Computed properties of Sr2Li2TiSe5 (C2/m)

Sr2Li2TiSe5 was modelled from Sr2Cu2HfSe5 (C2/m; itself a constructed crystal) by replacing Hf by Ti, then replacing Cu by Li.

Method
VASP relaxed the cell in r2SCAN, with PBE PAW potentials (Li_sv, Ti_sv, Se, Sr_sv), a 520 eV cutoff, Gaussian smearing of 0.1 eV. That geometry also served for the hybrid HSE06 (VASP). A copy was also relaxed with PBEsol (Quantum ESPRESSO).

Computing times, on virtual CPUs of a shared Intel Xeon server
Method | k-points | One run
r2SCAN (VASP) | 8×8×8 | not given
PBEsol (Quantum ESPRESSO) | 8×8×8 | 5.4 min on 16 CPUs
HSE06 (VASP) | 5×5×5 | not given
One run is the wall time to compute the 10-atom cell from scratch, at fixed geometry with those k-points, plus any analysis of its bands, orbitals and charges, which differs between methods.

A machine-learned potential finds that this structure, once disturbed, distorts and gains at least 15 meV per atom.

Properties
Band gap (eV): r2SCAN gives 0.38, HSE06 gives 0.97, PBEsol gives 0.00
Formation energy (eV/atom): r2SCAN gives −1.720, PBEsol gives −1.487
Volume per atom (Å³): r2SCAN gives 23.86, PBEsol gives 22.92
Harmonic-mean hole mass (m_e): r2SCAN gives 0.53

In r2SCAN the gap is indirect; the valence edge is mainly Se p; the conduction edge is mainly Ti d.

Stability
At 0 K, the machine-learned potential SevenNet-l3i5 finds it unstable, with imaginary vibration at the zone centre (down to 98i cm⁻¹).

Structure
data_Sr2Li2TiSe5
_symmetry_space_group_name_H-M 'C2/m'
_symmetry_Int_Tables_number 12
_cell_length_a 13.647
_cell_length_b 4.015
_cell_length_c 10.132
_cell_angle_alpha 90
_cell_angle_beta 120.72
_cell_angle_gamma 90
loop_
_atom_site_label
_atom_site_fract_x
_atom_site_fract_y
_atom_site_fract_z
Li1 0.5869 0 0.336
Se1 0 0.5 0.5
Se2 0.1645 0 0.2759
Se3 0.3996 0 0.0618
Sr1 0.1669 0 0.7373
Ti1 0 0 0

Sr has 7 Se at 3.07 to 3.30 Å; Li has 4 Se at 2.49 to 2.64 Å; Ti has 6 Se at 2.54 to 2.68 Å.